Relaxed structures from a DFT study of Nb on Ta's site at the coherent twin boundary on (112) in Ta (Im-3m)

They can include metastable forms and reference structures, such as a clean host or a free molecule. Learned potentials proposed many of the starting structures, and made any amorphous part.

A guest at one site (NbTa155), relaxed in r2SCAN with the slip held:
156
Lattice="0 -9.348 0 8.5867 4.674 0 0 0 35.1495" pbc="T T T"
Ta 0.497 -7.011 0.654
Ta 3.36 -7.011 0.654
Ta 0.496 -2.337 0.654
Ta 3.358 -2.337 0.655
Ta 6.221 -2.337 0.655
Ta 6.221 2.337 0.655
Ta 2.41 -4.674 2.005
Ta 5.271 -4.674 2.004
Ta 8.134 -4.674 2.005
Ta 2.41 0 2.005
Ta 5.271 0 2.004
Ta 8.134 0 2.005
Ta 1.452 -7.011 3.352
Ta 1.453 -2.337 3.354
Ta 4.314 -2.337 3.354
Ta 7.178 -2.337 3.356
Ta 4.315 2.337 3.354
Ta 7.178 2.337 3.353
Ta 0.494 -4.675 4.707
Ta 3.357 -4.673 4.704
Ta 6.218 -4.674 4.702
Ta 0.494 0.001 4.707
Ta 3.357 -0.001 4.704
Ta 6.218 0 4.702
Ta 2.393 -7.011 6.046
Ta 2.388 -2.337 6.061
Ta 5.251 -2.337 6.06
Ta 8.112 -2.337 6.059
Ta 5.252 2.337 6.057
Ta 8.116 2.337 6.058
Ta 1.434 -4.676 7.368
Ta 4.294 -4.678 7.366
Ta 7.156 -4.684 7.36
Ta 1.434 0.002 7.368
Ta 4.294 0.004 7.366
Ta 7.156 0.01 7.36
Nb 0.581 -7.011 8.77
Ta 3.428 -7.011 8.768
Ta 0.582 -2.337 8.77
Ta 3.454 -2.337 8.767
Ta 6.323 -2.337 8.761
Ta 6.297 2.337 8.771
Ta 2.02 -4.662 10.125
Ta 4.878 -4.675 10.115
Ta 7.737 -4.685 10.117
Ta 2.02 -0.012 10.125
Ta 4.878 0.001 10.115
Ta 7.737 0.011 10.117
Ta 0.017 -7.011 11.516
Ta 2.872 -7.011 11.525
Ta 0.008 -2.337 11.521
Ta 2.875 -2.337 11.52
Ta 5.745 -2.337 11.513
Ta 5.731 2.337 11.523
Ta 0.96 -4.674 12.826
Ta 3.824 -4.672 12.827
Ta 6.686 -4.673 12.825
Ta 0.96 0 12.826
Ta 3.824 -0.002 12.827
Ta 6.686 -0.001 12.825
Ta 1.924 -7.011 14.181
Ta 1.927 -2.337 14.181
Ta 4.791 -2.337 14.18
Ta 7.653 -2.337 14.176
Ta 4.786 2.337 14.181
Ta 7.65 2.337 14.18
Ta 0.022 -4.674 15.531
Ta 2.885 -4.674 15.531
Ta 5.747 -4.674 15.529
Ta 0.022 0 15.531
Ta 2.885 0 15.531
Ta 5.747 0 15.529
Ta 0.976 -7.011 16.879
Ta 3.839 -7.011 16.88
Ta 0.977 -2.337 16.879
Ta 3.84 -2.337 16.88
Ta 6.702 -2.337 16.878
Ta 6.701 2.337 16.879
Ta 1.926 -4.674 18.23
Ta 4.788 -4.674 18.229
Ta 7.65 -4.674 18.229
Ta 1.926 0 18.23
Ta 4.788 0 18.229
Ta 7.65 0 18.229
Ta 0.012 -7.011 19.579
Ta 2.875 -7.011 19.58
Ta 0.013 -2.337 19.58
Ta 2.875 -2.337 19.58
Ta 5.737 -2.337 19.579
Ta 5.737 2.337 19.579
Ta 0.968 -4.674 20.929
Ta 3.83 -4.674 20.929
Ta 6.692 -4.674 20.929
Ta 0.968 0 20.929
Ta 3.83 0 20.929
Ta 6.692 0 20.929
Ta 1.926 -7.011 22.279
Ta 1.926 -2.337 22.279
Ta 4.788 -2.337 22.279
Ta 7.651 -2.337 22.279
Ta 4.789 2.337 22.279
Ta 7.651 2.337 22.279
Ta 0.03 -4.674 23.633
Ta 2.893 -4.674 23.633
Ta 5.755 -4.674 23.633
Ta 0.03 0 23.633
Ta 2.893 0 23.633
Ta 5.755 0 23.633
Ta 0.981 -7.011 24.94
Ta 3.844 -7.011 24.939
Ta 0.981 -2.337 24.94
Ta 3.843 -2.337 24.939
Ta 6.706 -2.337 24.939
Ta 6.706 2.337 24.939
Ta 1.837 -4.674 26.342
Ta 4.699 -4.674 26.342
Ta 7.562 -4.674 26.343
Ta 1.837 0 26.342
Ta 4.699 0 26.342
Ta 7.562 0 26.343
Ta 0.407 -7.011 27.691
Ta 3.269 -7.011 27.691
Ta 0.407 -2.337 27.691
Ta 3.269 -2.337 27.691
Ta 6.132 -2.337 27.691
Ta 6.132 2.337 27.691
Ta 2.415 -4.674 29.093
Ta 5.277 -4.674 29.094
Ta 8.139 -4.674 29.094
Ta 2.415 0 29.093
Ta 5.277 0 29.094
Ta 8.139 0 29.094
Ta 1.464 -7.011 30.4
Ta 1.464 -2.337 30.4
Ta 4.326 -2.337 30.4
Ta 7.188 -2.337 30.4
Ta 4.326 2.337 30.4
Ta 7.188 2.337 30.4
Ta 0.498 -4.674 31.755
Ta 3.36 -4.674 31.754
Ta 6.223 -4.674 31.755
Ta 0.498 0 31.755
Ta 3.36 0 31.754
Ta 6.223 0 31.755
Ta 2.402 -7.011 33.105
Ta 2.402 -2.337 33.104
Ta 5.264 -2.337 33.105
Ta 8.126 -2.337 33.104
Ta 5.264 2.337 33.105
Ta 8.126 2.337 33.104
Ta 1.446 -4.674 34.454
Ta 4.308 -4.673 34.453
Ta 7.17 -4.674 34.454
Ta 1.446 0 34.454
Ta 4.308 0 34.453
Ta 7.17 0 34.454

A guest at one site (NbTa155), relaxed in r2SCAN with the slip held:
156
Lattice="0 -9.348 0 8.5867 4.674 0 0 0 35.1495" pbc="T T T"
Ta 0.496 -7.012 0.656
Ta 3.358 -7.011 0.656
Ta 0.496 -2.336 0.656
Ta 3.358 -2.337 0.656
Ta 6.22 -2.338 0.654
Ta 6.22 2.338 0.654
Ta 2.408 -4.674 2.008
Ta 5.271 -4.674 2.006
Ta 8.135 -4.674 2.01
Ta 2.407 0 2.003
Ta 5.27 0 2.004
Ta 8.133 0 2.005
Ta 1.452 -7.013 3.359
Ta 1.452 -2.335 3.359
Ta 4.315 -2.339 3.354
Ta 7.175 -2.338 3.351
Ta 4.315 2.339 3.354
Ta 7.175 2.338 3.351
Ta 0.494 -4.674 4.703
Ta 3.352 -4.674 4.708
Ta 6.217 -4.674 4.706
Ta 0.496 0 4.719
Ta 3.363 0 4.692
Ta 6.218 0 4.704
Ta 2.385 -7.019 6.064
Ta 2.385 -2.329 6.064
Ta 5.246 -2.336 6.06
Ta 8.103 -2.326 6.051
Ta 5.246 2.336 6.06
Ta 8.103 2.326 6.051
Ta 1.438 -4.674 7.365
Ta 4.302 -4.674 7.363
Ta 7.17 -4.674 7.363
Nb 1.436 0 7.377
Ta 4.291 0 7.364
Ta 7.158 0 7.366
Ta 0.586 -7.013 8.763
Ta 3.455 -7.002 8.774
Ta 0.586 -2.335 8.763
Ta 3.455 -2.346 8.774
Ta 6.314 -2.338 8.766
Ta 6.314 2.338 8.766
Ta 2.015 -4.674 10.117
Ta 4.878 -4.674 10.117
Ta 7.739 -4.674 10.121
Ta 2.019 0 10.112
Ta 4.88 0 10.112
Ta 7.742 0 10.113
Ta 0.01 -7.011 11.517
Ta 2.871 -7.011 11.52
Ta 0.01 -2.337 11.517
Ta 2.871 -2.337 11.52
Ta 5.734 -2.336 11.518
Ta 5.734 2.336 11.518
Ta 0.959 -4.674 12.826
Ta 3.822 -4.674 12.826
Ta 6.685 -4.674 12.824
Ta 0.961 0 12.823
Ta 3.822 0 12.823
Ta 6.684 0 12.825
Ta 1.925 -7.011 14.179
Ta 1.925 -2.337 14.179
Ta 4.788 -2.337 14.18
Ta 7.65 -2.337 14.179
Ta 4.788 2.337 14.18
Ta 7.65 2.337 14.179
Ta 0.022 -4.674 15.53
Ta 2.884 -4.674 15.529
Ta 5.747 -4.674 15.53
Ta 0.022 0 15.529
Ta 2.883 0 15.529
Ta 5.746 0 15.53
Ta 0.977 -7.011 16.878
Ta 3.839 -7.011 16.878
Ta 0.977 -2.337 16.878
Ta 3.839 -2.337 16.878
Ta 6.701 -2.337 16.878
Ta 6.701 2.337 16.878
Ta 1.926 -4.674 18.229
Ta 4.788 -4.674 18.229
Ta 7.65 -4.674 18.229
Ta 1.926 0 18.229
Ta 4.788 0 18.229
Ta 7.651 0 18.229
Ta 0.013 -7.011 19.579
Ta 2.875 -7.011 19.579
Ta 0.013 -2.337 19.579
Ta 2.875 -2.337 19.579
Ta 5.737 -2.337 19.579
Ta 5.737 2.337 19.579
Ta 0.969 -4.674 20.928
Ta 3.831 -4.674 20.928
Ta 6.693 -4.674 20.928
Ta 0.969 0 20.928
Ta 3.831 0 20.928
Ta 6.693 0 20.928
Ta 1.927 -7.011 22.279
Ta 1.927 -2.337 22.279
Ta 4.79 -2.337 22.279
Ta 7.652 -2.337 22.279
Ta 4.79 2.337 22.279
Ta 7.652 2.337 22.279
Ta 0.031 -4.674 23.633
Ta 2.893 -4.674 23.632
Ta 5.755 -4.674 23.633
Ta 0.031 0 23.633
Ta 2.893 0 23.633
Ta 5.755 0 23.633
Ta 0.982 -7.011 24.94
Ta 3.845 -7.011 24.94
Ta 0.982 -2.337 24.94
Ta 3.845 -2.337 24.94
Ta 6.707 -2.337 24.94
Ta 6.707 2.337 24.94
Ta 1.838 -4.674 26.343
Ta 4.7 -4.674 26.343
Ta 7.562 -4.674 26.343
Ta 1.838 0 26.343
Ta 4.7 0 26.343
Ta 7.562 0 26.343
Ta 0.407 -7.011 27.691
Ta 3.269 -7.011 27.691
Ta 0.407 -2.337 27.691
Ta 3.269 -2.337 27.691
Ta 6.132 -2.337 27.691
Ta 6.132 2.337 27.691
Ta 2.414 -4.674 29.094
Ta 5.277 -4.674 29.094
Ta 8.139 -4.674 29.094
Ta 2.415 0 29.094
Ta 5.277 0 29.094
Ta 8.139 0 29.094
Ta 1.463 -7.011 30.401
Ta 1.463 -2.337 30.401
Ta 4.326 -2.337 30.401
Ta 7.188 -2.337 30.401
Ta 4.326 2.337 30.401
Ta 7.188 2.337 30.401
Ta 0.498 -4.674 31.755
Ta 3.36 -4.674 31.755
Ta 6.222 -4.674 31.755
Ta 0.498 0 31.755
Ta 3.36 0 31.755
Ta 6.222 0 31.755
Ta 2.401 -7.011 33.105
Ta 2.401 -2.337 33.105
Ta 5.264 -2.337 33.105
Ta 8.126 -2.337 33.105
Ta 5.264 2.337 33.105
Ta 8.126 2.337 33.105
Ta 1.445 -4.674 34.455
Ta 4.307 -4.674 34.455
Ta 7.17 -4.674 34.454
Ta 1.445 0 34.454
Ta 4.308 0 34.453
Ta 7.17 0 34.455

A guest at one site (NbTa155), relaxed in r2SCAN with the slip held:
156
Lattice="0 -9.348 0 8.5867 4.674 0 0 0 35.1495" pbc="T T T"
Ta 0.496 -7.011 0.658
Ta 3.355 -7.011 0.651
Ta 0.495 -2.337 0.654
Ta 3.357 -2.337 0.656
Ta 6.22 -2.337 0.655
Ta 6.218 2.337 0.655
Ta 2.408 -4.676 2.008
Ta 5.271 -4.672 2.004
Ta 8.131 -4.673 2.001
Ta 2.408 0.002 2.008
Ta 5.271 -0.002 2.004
Ta 8.131 -0.001 2.001
Ta 4.324 2.337 3.339
Ta 1.456 -7.011 3.363
Ta 1.456 -2.337 3.352
Ta 4.314 -2.337 3.358
Ta 7.179 -2.337 3.357
Ta 7.181 2.337 3.355
Ta 0.483 -4.662 4.696
Ta 3.353 -4.68 4.709
Ta 6.213 -4.675 4.706
Ta 0.483 -0.012 4.696
Ta 3.353 0.006 4.709
Ta 6.213 0.001 4.706
Nb 2.388 -7.011 6.053
Ta 2.391 -2.337 6.058
Ta 5.258 -2.337 6.057
Ta 8.125 -2.337 6.059
Ta 5.244 2.337 6.058
Ta 8.112 2.337 6.062
Ta 1.445 -4.681 7.36
Ta 4.315 -4.663 7.371
Ta 7.171 -4.674 7.365
Ta 1.445 0.007 7.36
Ta 4.315 -0.011 7.371
Ta 7.171 0 7.365
Ta 0.577 -7.011 8.784
Ta 3.442 -7.011 8.757
Ta 0.586 -2.337 8.764
Ta 3.445 -2.337 8.769
Ta 6.307 -2.337 8.768
Ta 6.307 2.337 8.765
Ta 2.015 -4.676 10.113
Ta 4.876 -4.675 10.118
Ta 7.738 -4.676 10.117
Ta 2.015 0.002 10.113
Ta 4.876 0.001 10.118
Ta 7.738 0.002 10.117
Ta 0.007 -7.011 11.522
Ta 2.87 -7.011 11.514
Ta 0.008 -2.337 11.517
Ta 2.87 -2.337 11.52
Ta 5.73 -2.337 11.52
Ta 5.734 2.337 11.519
Ta 0.96 -4.673 12.825
Ta 3.821 -4.675 12.826
Ta 6.683 -4.674 12.827
Ta 0.96 -0.001 12.825
Ta 3.821 0.001 12.826
Ta 6.683 0 12.827
Ta 1.926 -7.011 14.179
Ta 1.925 -2.337 14.18
Ta 4.787 -2.337 14.18
Ta 7.65 -2.337 14.181
Ta 4.787 2.337 14.179
Ta 7.65 2.337 14.18
Ta 0.022 -4.674 15.53
Ta 2.884 -4.674 15.53
Ta 5.746 -4.674 15.53
Ta 0.022 0 15.53
Ta 2.884 0 15.53
Ta 5.746 0 15.53
Ta 0.978 -7.011 16.879
Ta 3.84 -7.011 16.879
Ta 0.978 -2.337 16.879
Ta 3.84 -2.337 16.879
Ta 6.702 -2.337 16.879
Ta 6.702 2.337 16.879
Ta 1.927 -4.674 18.229
Ta 4.789 -4.674 18.229
Ta 7.651 -4.674 18.229
Ta 1.927 0 18.229
Ta 4.789 0 18.229
Ta 7.651 0 18.229
Ta 0.014 -7.011 19.58
Ta 2.876 -7.011 19.58
Ta 0.014 -2.337 19.58
Ta 2.876 -2.337 19.58
Ta 5.738 -2.337 19.58
Ta 5.738 2.337 19.58
Ta 0.969 -4.674 20.929
Ta 3.831 -4.674 20.929
Ta 6.694 -4.674 20.929
Ta 0.969 0 20.929
Ta 3.831 0 20.929
Ta 6.694 0 20.929
Ta 1.928 -7.011 22.279
Ta 1.928 -2.337 22.279
Ta 4.79 -2.337 22.279
Ta 7.652 -2.337 22.279
Ta 4.79 2.337 22.279
Ta 7.652 2.337 22.279
Ta 0.032 -4.674 23.633
Ta 2.894 -4.674 23.633
Ta 5.756 -4.674 23.633
Ta 0.032 0 23.633
Ta 2.894 0 23.633
Ta 5.756 0 23.633
Ta 0.982 -7.011 24.94
Ta 3.845 -7.011 24.94
Ta 0.982 -2.337 24.94
Ta 3.845 -2.337 24.94
Ta 6.707 -2.337 24.94
Ta 6.707 2.337 24.94
Ta 1.837 -4.674 26.343
Ta 4.7 -4.674 26.343
Ta 7.562 -4.674 26.343
Ta 1.837 0 26.343
Ta 4.7 0 26.343
Ta 7.562 0 26.343
Ta 0.406 -7.011 27.691
Ta 3.269 -7.011 27.691
Ta 0.406 -2.337 27.691
Ta 3.268 -2.337 27.691
Ta 6.131 -2.337 27.691
Ta 6.131 2.337 27.691
Ta 2.413 -4.674 29.094
Ta 5.275 -4.674 29.094
Ta 8.138 -4.674 29.094
Ta 2.413 0 29.094
Ta 5.275 0 29.094
Ta 8.138 0 29.094
Ta 1.462 -7.011 30.401
Ta 1.462 -2.337 30.401
Ta 4.324 -2.337 30.401
Ta 7.187 -2.337 30.401
Ta 4.325 2.337 30.401
Ta 7.187 2.337 30.401
Ta 0.496 -4.674 31.755
Ta 3.359 -4.674 31.755
Ta 6.221 -4.674 31.754
Ta 0.496 0 31.755
Ta 3.359 0 31.755
Ta 6.221 0 31.754
Ta 2.4 -7.011 33.104
Ta 2.4 -2.337 33.105
Ta 5.262 -2.337 33.105
Ta 8.124 -2.337 33.105
Ta 5.262 2.337 33.104
Ta 8.124 2.337 33.106
Ta 1.445 -4.675 34.455
Ta 4.307 -4.673 34.454
Ta 7.169 -4.674 34.453
Ta 1.445 0.001 34.455
Ta 4.307 -0.001 34.454
Ta 7.169 0 34.453

A guest at one site (NbTa155), relaxed in r2SCAN with the slip held:
156
Lattice="0 -9.348 0 8.5867 4.674 0 0 0 35.1495" pbc="T T T"
Ta 0.483 -6.998 0.647
Ta 0.483 -2.35 0.647
Ta 3.353 -7.018 0.661
Ta 3.353 -2.33 0.661
Ta 6.213 -2.336 0.656
Ta 6.213 2.336 0.656
Ta 2.408 -4.674 2.005
Ta 5.274 -4.674 2.002
Ta 8.144 -4.674 2.006
Nb 2.407 0 2.005
Ta 5.259 0 2.005
Ta 8.129 0 2.007
Ta 1.458 -7.019 3.348
Ta 1.458 -2.329 3.348
Ta 4.328 -2.35 3.362
Ta 7.185 -2.338 3.353
Ta 7.185 2.338 3.353
Ta 4.328 2.35 3.362
Ta 0.496 -4.674 4.7
Ta 3.355 -4.674 4.706
Ta 6.217 -4.674 4.703
Ta 0.487 0 4.719
Ta 3.355 0 4.694
Ta 6.218 0 4.701
Ta 2.391 -7.013 6.055
Ta 2.391 -2.335 6.055
Ta 5.254 -2.336 6.061
Ta 8.115 -2.335 6.058
Ta 5.254 2.336 6.061
Ta 8.115 2.335 6.058
Ta 1.44 -4.674 7.363
Ta 4.302 -4.674 7.366
Ta 7.167 -4.674 7.366
Ta 1.443 0 7.368
Ta 4.302 0 7.362
Ta 7.164 0 7.364
Ta 0.584 -7.011 8.767
Ta 3.446 -7.011 8.767
Ta 0.584 -2.337 8.767
Ta 3.446 -2.337 8.767
Ta 6.309 -2.336 8.769
Ta 6.309 2.336 8.769
Ta 2.016 -4.674 10.116
Ta 4.878 -4.674 10.116
Ta 7.74 -4.674 10.117
Ta 2.015 0 10.116
Ta 4.878 0 10.116
Ta 7.74 0 10.116
Ta 0.009 -7.011 11.519
Ta 2.871 -7.011 11.519
Ta 0.009 -2.337 11.519
Ta 2.871 -2.337 11.519
Ta 5.733 -2.337 11.519
Ta 5.733 2.337 11.519
Ta 0.96 -4.674 12.826
Ta 3.822 -4.674 12.826
Ta 6.684 -4.674 12.826
Ta 0.96 0 12.826
Ta 3.822 0 12.826
Ta 6.684 0 12.826
Ta 1.925 -7.011 14.18
Ta 1.925 -2.337 14.18
Ta 4.788 -2.337 14.18
Ta 7.65 -2.337 14.18
Ta 4.788 2.337 14.18
Ta 7.65 2.337 14.18
Ta 0.022 -4.674 15.53
Ta 2.884 -4.674 15.53
Ta 5.746 -4.674 15.53
Ta 0.022 0 15.53
Ta 2.884 0 15.53
Ta 5.746 0 15.53
Ta 0.978 -7.011 16.879
Ta 3.84 -7.011 16.879
Ta 0.978 -2.337 16.879
Ta 3.84 -2.337 16.879
Ta 6.702 -2.337 16.879
Ta 6.702 2.337 16.879
Ta 1.927 -4.674 18.229
Ta 4.789 -4.674 18.229
Ta 7.651 -4.674 18.229
Ta 1.926 0 18.229
Ta 4.789 0 18.229
Ta 7.651 0 18.229
Ta 0.013 -7.011 19.58
Ta 2.876 -7.011 19.58
Ta 0.013 -2.337 19.58
Ta 2.876 -2.337 19.58
Ta 5.738 -2.337 19.58
Ta 5.738 2.337 19.58
Ta 0.969 -4.674 20.929
Ta 3.831 -4.674 20.929
Ta 6.693 -4.674 20.929
Ta 0.969 0 20.929
Ta 3.831 0 20.929
Ta 6.693 0 20.929
Ta 1.928 -7.011 22.279
Ta 1.928 -2.337 22.279
Ta 4.79 -2.337 22.279
Ta 7.652 -2.337 22.279
Ta 4.79 2.337 22.279
Ta 7.652 2.337 22.279
Ta 0.031 -4.674 23.633
Ta 2.893 -4.674 23.633
Ta 5.755 -4.674 23.633
Ta 0.031 0 23.633
Ta 2.893 0 23.633
Ta 5.756 0 23.633
Ta 0.982 -7.011 24.94
Ta 3.844 -7.011 24.94
Ta 0.982 -2.337 24.94
Ta 3.844 -2.337 24.94
Ta 6.706 -2.337 24.94
Ta 6.706 2.337 24.94
Ta 1.837 -4.674 26.343
Ta 4.699 -4.674 26.343
Ta 7.561 -4.674 26.343
Ta 1.837 0 26.343
Ta 4.699 0 26.343
Ta 7.562 0 26.343
Ta 0.406 -7.011 27.691
Ta 3.268 -7.011 27.692
Ta 0.406 -2.337 27.691
Ta 3.268 -2.337 27.692
Ta 6.131 -2.337 27.69
Ta 6.131 2.337 27.69
Ta 2.413 -4.674 29.094
Ta 5.275 -4.674 29.095
Ta 8.138 -4.674 29.094
Ta 2.413 0 29.094
Ta 5.276 0 29.093
Ta 8.137 0 29.095
Ta 1.462 -7.012 30.401
Ta 1.462 -2.336 30.401
Ta 4.325 -2.337 30.401
Ta 7.187 -2.337 30.399
Ta 4.325 2.337 30.401
Ta 7.187 2.337 30.399
Ta 0.496 -4.674 31.754
Ta 3.358 -4.674 31.756
Ta 6.221 -4.674 31.756
Ta 0.498 0 31.759
Ta 3.357 0 31.751
Ta 6.219 0 31.754
Ta 2.399 -7.013 33.109
Ta 2.399 -2.335 33.109
Ta 5.262 -2.339 33.104
Ta 8.122 -2.338 33.101
Ta 5.262 2.339 33.104
Ta 8.122 2.338 33.101
Ta 4.315 0 34.438
Ta 1.447 -4.674 34.452
Ta 4.305 -4.674 34.457
Ta 7.171 -4.674 34.457
Ta 1.447 0 34.465
Ta 7.172 0 34.454

A guest at one site (NbTa155), relaxed in r2SCAN with the slip held:
156
Lattice="0 -9.348 0 8.5867 4.674 0 0 0 35.1495" pbc="T T T"
Nb 0.495 -7.011 0.655
Ta 3.346 -7.011 0.653
Ta 0.495 -2.337 0.655
Ta 3.362 -2.337 0.652
Ta 6.231 -2.337 0.656
Ta 6.216 2.337 0.657
Ta 2.421 -4.661 2.013
Ta 5.278 -4.673 2.004
Ta 8.138 -4.666 2
Ta 2.421 -0.013 2.013
Ta 5.278 -0.001 2.004
Ta 8.138 -0.008 2
Ta 1.449 -7.011 3.344
Ta 1.45 -2.337 3.357
Ta 4.312 -2.337 3.353
Ta 7.168 -2.337 3.37
Ta 4.312 2.337 3.351
Ta 7.178 2.337 3.35
Ta 0.494 -4.676 4.701
Ta 3.358 -4.675 4.708
Ta 6.218 -4.676 4.705
Ta 0.494 0.002 4.701
Ta 3.358 0.001 4.708
Ta 6.218 0.002 4.705
Ta 2.39 -7.011 6.055
Ta 2.39 -2.337 6.058
Ta 5.254 -2.337 6.059
Ta 8.117 -2.337 6.061
Ta 5.252 2.337 6.058
Ta 8.115 2.337 6.057
Ta 1.439 -4.674 7.364
Ta 4.301 -4.674 7.366
Ta 7.164 -4.674 7.365
Ta 1.439 0 7.364
Ta 4.301 0 7.366
Ta 7.164 0 7.365
Ta 0.584 -7.011 8.768
Ta 3.446 -7.011 8.768
Ta 0.584 -2.337 8.768
Ta 3.446 -2.337 8.767
Ta 6.308 -2.337 8.769
Ta 6.309 2.337 8.767
Ta 2.015 -4.674 10.116
Ta 4.877 -4.674 10.117
Ta 7.739 -4.674 10.116
Ta 2.015 0 10.116
Ta 4.877 0 10.117
Ta 7.739 0 10.116
Ta 0.008 -7.011 11.519
Ta 2.871 -7.011 11.519
Ta 0.008 -2.337 11.519
Ta 2.87 -2.337 11.519
Ta 5.733 -2.337 11.519
Ta 5.733 2.337 11.519
Ta 0.959 -4.674 12.826
Ta 3.821 -4.674 12.826
Ta 6.684 -4.674 12.826
Ta 0.959 0 12.826
Ta 3.821 0 12.826
Ta 6.684 0 12.826
Ta 1.925 -7.011 14.18
Ta 1.925 -2.337 14.18
Ta 4.787 -2.337 14.18
Ta 7.65 -2.337 14.18
Ta 4.787 2.337 14.18
Ta 7.65 2.337 14.18
Ta 0.022 -4.674 15.53
Ta 2.884 -4.674 15.53
Ta 5.746 -4.674 15.53
Ta 0.022 0 15.53
Ta 2.884 0 15.53
Ta 5.746 0 15.53
Ta 0.977 -7.011 16.879
Ta 3.839 -7.011 16.879
Ta 0.977 -2.337 16.879
Ta 3.839 -2.337 16.879
Ta 6.702 -2.337 16.879
Ta 6.702 2.337 16.879
Ta 1.927 -4.674 18.229
Ta 4.789 -4.674 18.229
Ta 7.651 -4.674 18.229
Ta 1.927 0 18.229
Ta 4.789 0 18.229
Ta 7.651 0 18.229
Ta 0.014 -7.011 19.58
Ta 2.876 -7.011 19.58
Ta 0.014 -2.337 19.58
Ta 2.876 -2.337 19.58
Ta 5.738 -2.337 19.58
Ta 5.738 2.337 19.58
Ta 0.969 -4.674 20.929
Ta 3.831 -4.674 20.929
Ta 6.694 -4.674 20.929
Ta 0.969 0 20.929
Ta 3.831 0 20.929
Ta 6.694 0 20.929
Ta 1.928 -7.011 22.279
Ta 1.928 -2.337 22.279
Ta 4.79 -2.337 22.279
Ta 7.652 -2.337 22.279
Ta 4.79 2.337 22.279
Ta 7.653 2.337 22.279
Ta 0.032 -4.674 23.633
Ta 2.894 -4.674 23.633
Ta 5.756 -4.674 23.633
Ta 0.032 0 23.633
Ta 2.894 0 23.633
Ta 5.756 0 23.633
Ta 0.983 -7.011 24.94
Ta 3.845 -7.011 24.94
Ta 0.982 -2.337 24.94
Ta 3.845 -2.337 24.94
Ta 6.707 -2.337 24.94
Ta 6.707 2.337 24.94
Ta 1.838 -4.674 26.343
Ta 4.701 -4.674 26.342
Ta 7.563 -4.674 26.343
Ta 1.838 0 26.343
Ta 4.701 0 26.342
Ta 7.563 0 26.343
Ta 0.407 -7.011 27.691
Ta 3.27 -7.011 27.69
Ta 0.407 -2.337 27.691
Ta 3.269 -2.337 27.691
Ta 6.132 -2.337 27.691
Ta 6.132 2.337 27.692
Ta 2.414 -4.674 29.094
Ta 5.276 -4.674 29.092
Ta 8.139 -4.674 29.095
Ta 2.414 0 29.094
Ta 5.276 0 29.092
Ta 8.139 0 29.095
Ta 1.46 -7.011 30.398
Ta 1.462 -2.337 30.402
Ta 4.325 -2.337 30.401
Ta 7.188 -2.337 30.404
Ta 4.323 2.337 30.4
Ta 7.187 2.337 30.4
Ta 0.497 -4.676 31.758
Ta 3.36 -4.672 31.754
Ta 6.22 -4.673 31.751
Ta 0.497 0.002 31.758
Ta 3.36 -0.002 31.754
Ta 6.22 -0.001 31.751
Ta 2.409 -7.011 33.089
Ta 2.4 -2.337 33.109
Ta 5.265 -2.337 33.108
Ta 8.128 -2.337 33.115
Ta 5.266 2.337 33.106
Ta 8.128 2.337 33.102
Ta 7.157 -4.687 34.446
Ta 7.157 0.013 34.446
Ta 1.44 -4.682 34.459
Ta 4.299 -4.675 34.455
Ta 1.44 0.008 34.459
Ta 4.299 0.001 34.455
